Relaxed surfaces of MoOsB4 (Pmm2)

Miller indices refer to the conventional cell with roughly a = 4.6 Å, b = 2.9 Å, c = 4.1 Å. A slab's termination, or an adsorbate's site, needn't be the most stable one. Unless it was free, the lattice is the bulk crystal's, which may come from another functional.

A (110) slab (16 B, 4 Mo and 4 Os atoms), relaxed in r2SCAN:
24
Lattice="4.1199 0 0 0 5.4685 0 0 0 22.9184" pbc="T T F"
B 1.517 0.445 7.467
B 2.676 3.105 7.469
Mo 0.575 3.975 7.828
Os 3.634 1.247 7.91
B 2.622 4.747 8.033
B 1.579 1.993 8.17
B 1.624 4.404 9.731
B 2.604 1.653 9.771
Mo 0.578 2.44 10.224
Os 3.657 5.16 10.248
B 1.619 0.44 10.705
B 2.599 3.192 10.709
B 2.599 0.061 12.209
B 1.619 2.813 12.214
Mo 0.578 0.813 12.694
Os 3.657 3.562 12.67
B 2.604 1.6 13.147
B 1.624 4.318 13.187
B 1.579 1.26 14.749
B 2.622 3.974 14.885
Os 3.634 2.006 15.008
Mo 0.575 4.746 15.09
B 2.676 0.148 15.45
B 1.517 2.808 15.451

A (110) slab with H2O added as an adsorbate (32 B, 2 H, 8 Mo, 1 O and 8 Os atoms), relaxed in r2SCAN with the first 24 atoms held:
51
Lattice="4.1199 5.4685 0 -4.1199 5.4685 0 0 0 22.9184" pbc="T T F"
B -1.444 3.105 6.219
B -2.603 5.914 6.217
B 1.517 5.914 6.217
B -1.444 8.573 6.219
Mo 0.575 3.975 6.578
Mo 0.575 9.444 6.578
Os -0.486 1.247 6.66
Os -0.486 6.715 6.66
B -1.497 4.747 6.783
B 2.622 4.747 6.783
B -2.541 7.461 6.92
B 1.579 7.461 6.92
B -2.496 4.404 8.481
B 1.624 4.404 8.481
B -1.515 7.121 8.521
B 2.604 7.121 8.521
Mo 0.578 2.44 8.974
Os -0.463 5.16 8.998
Os 3.657 5.16 8.998
Mo 0.578 7.908 8.974
B -1.52 3.192 9.459
B -2.501 5.909 9.455
B 1.619 5.909 9.455
B -1.52 8.66 9.459
B 1.62 2.818 10.963
B -1.519 5.532 10.957
B 2.596 5.536 10.959
B 1.617 8.282 10.961
Mo 0.578 0.823 11.433
Os -0.464 3.563 11.416
Os -0.466 9.038 11.423
Mo 0.578 6.283 11.452
B -2.49 4.324 11.928
B 1.616 4.322 11.946
B -1.514 7.068 11.888
B 2.606 7.076 11.894
B -2.541 6.738 13.485
B 1.577 6.741 13.491
B -1.489 3.975 13.624
B 2.635 3.985 13.593
Os -0.486 2.011 13.757
Mo -3.529 4.75 13.826
Os -0.492 7.498 13.76
Mo 0.593 4.745 13.895
B 2.708 5.629 14.133
B 1.539 2.81 14.185
B -1.446 5.624 14.156
B 1.514 8.281 14.213
O 0.735 5.107 16.183
H 0.467 6.04 16.22
H 1.644 5.074 16.506

A (110) slab with NH3 added as an adsorbate (32 B, 3 H, 8 Mo, 1 N and 8 Os atoms), relaxed in r2SCAN with the first 24 atoms held:
52
Lattice="4.1199 5.4685 0 -4.1199 5.4685 0 0 0 22.9184" pbc="T T F"
B -1.444 3.105 6.219
B -2.603 5.914 6.217
B 1.517 5.914 6.217
B -1.444 8.573 6.219
Mo 0.575 3.975 6.578
Mo 0.575 9.444 6.578
Os -0.486 1.247 6.66
Os -0.486 6.715 6.66
B -1.497 4.747 6.783
B 2.622 4.747 6.783
B -2.541 7.461 6.92
B 1.579 7.461 6.92
B -2.496 4.404 8.481
B 1.624 4.404 8.481
B -1.515 7.121 8.521
B 2.604 7.121 8.521
Mo 0.578 2.44 8.974
Os -0.463 5.16 8.998
Os 3.657 5.16 8.998
Mo 0.578 7.908 8.974
B -1.52 3.192 9.459
B -2.501 5.909 9.455
B 1.619 5.909 9.455
B -1.52 8.66 9.459
B 1.62 2.818 10.962
B -1.519 5.532 10.956
B 2.595 5.537 10.958
B 1.616 8.281 10.962
Mo 0.578 0.824 11.43
Os -0.466 3.563 11.417
Mo 0.578 6.288 11.449
Os -0.467 9.035 11.429
B -2.491 4.324 11.929
B 1.615 4.322 11.946
B -1.514 7.066 11.888
B 2.606 7.075 11.895
B -2.543 6.733 13.482
B 1.572 6.74 13.498
B -1.489 3.972 13.61
B 2.634 3.983 13.573
Os -0.489 2.01 13.761
Mo -3.529 4.746 13.83
Os -0.496 7.502 13.76
Mo 0.592 4.74 13.902
B 2.703 5.626 14.133
B 1.543 2.803 14.179
B -1.446 5.618 14.154
B 1.517 8.281 14.222
N 0.798 4.955 16.175
H 0.721 5.938 16.419
H 1.676 4.592 16.529
H 0.037 4.452 16.616

A (110) slab with NH3 added as an adsorbate (32 B, 3 H, 8 Mo, 1 N and 8 Os atoms), relaxed in r2SCAN with the first 24 atoms held:
52
Lattice="4.1199 5.4685 0 -4.1199 5.4685 0 0 0 22.9184" pbc="T T F"
B -1.444 3.105 6.219
B -2.603 5.914 6.217
B 1.517 5.914 6.217
B -1.444 8.573 6.219
Mo 0.575 3.975 6.578
Mo 0.575 9.444 6.578
Os -0.486 1.247 6.66
Os -0.486 6.715 6.66
B -1.497 4.747 6.783
B 2.622 4.747 6.783
B -2.541 7.461 6.92
B 1.579 7.461 6.92
B -2.496 4.404 8.481
B 1.624 4.404 8.481
B -1.515 7.121 8.521
B 2.604 7.121 8.521
Mo 0.578 2.44 8.974
Os -0.463 5.16 8.998
Os 3.657 5.16 8.998
Mo 0.578 7.908 8.974
B -1.52 3.192 9.459
B -2.501 5.909 9.455
B 1.619 5.909 9.455
B -1.52 8.66 9.459
B 1.619 2.811 10.961
B -1.523 5.533 10.964
B 2.601 5.529 10.959
B 1.618 8.282 10.965
Mo 0.583 0.822 11.443
Os -0.465 3.56 11.421
Mo 0.575 6.279 11.446
Os -0.462 9.026 11.427
B -2.497 4.322 11.939
B 1.634 4.309 11.947
B -1.525 7.067 11.914
B 2.608 7.071 11.893
B 1.583 6.731 13.5
B -2.549 6.772 13.497
B -1.503 3.98 13.634
B 2.586 3.954 13.591
Os -0.504 1.996 13.753
Mo -3.559 4.753 13.838
Mo 0.559 4.767 13.786
Os -0.46 7.455 13.752
B -1.462 5.626 14.208
B 2.667 5.599 14.204
B 1.522 8.285 14.214
B 1.554 2.802 14.458
N 1.693 2.678 16.067
H -2.208 7.175 16.297
H -1.659 8.731 16.397
H 0.829 2.945 16.534

A (110) slab (32 B, 8 Mo and 8 Os atoms), relaxed in r2SCAN with the first 24 atoms held:
48
Lattice="4.1199 5.4685 0 -4.1199 5.4685 0 0 0 22.9184" pbc="T T F"
B -1.444 3.105 6.219
B -2.603 5.914 6.217
B 1.517 5.914 6.217
B -1.444 8.573 6.219
Mo 0.575 3.975 6.578
Mo 0.575 9.444 6.578
Os -0.486 1.247 6.66
Os -0.486 6.715 6.66
B -1.497 4.747 6.783
B 2.622 4.747 6.783
B -2.541 7.461 6.92
B 1.579 7.461 6.92
B -2.496 4.404 8.481
B 1.624 4.404 8.481
B -1.515 7.121 8.521
B 2.604 7.121 8.521
Mo 0.578 2.44 8.974
Os -0.463 5.16 8.998
Os 3.657 5.16 8.998
Mo 0.578 7.908 8.974
B -1.52 3.192 9.459
B -2.501 5.909 9.455
B 1.619 5.909 9.455
B -1.52 8.66 9.459
B 1.619 2.818 10.963
B -1.521 5.535 10.958
B 2.599 5.536 10.958
B 1.619 8.287 10.964
Mo 0.578 0.82 11.442
Os -0.464 3.568 11.418
Mo 0.578 6.288 11.44
Os -0.464 9.036 11.419
B -2.497 4.322 11.934
B 1.623 4.322 11.935
B -1.516 7.073 11.894
B 2.604 7.073 11.895
B -2.543 6.732 13.504
B 1.576 6.732 13.506
B -1.496 3.98 13.629
B 2.623 3.979 13.626
Os -0.49 2.011 13.755
Mo -3.542 4.749 13.838
Mo 0.578 4.749 13.838
Os -0.49 7.479 13.754
B 1.516 2.814 14.191
B -1.443 5.619 14.193
B 2.677 5.619 14.193
B 1.516 8.284 14.191
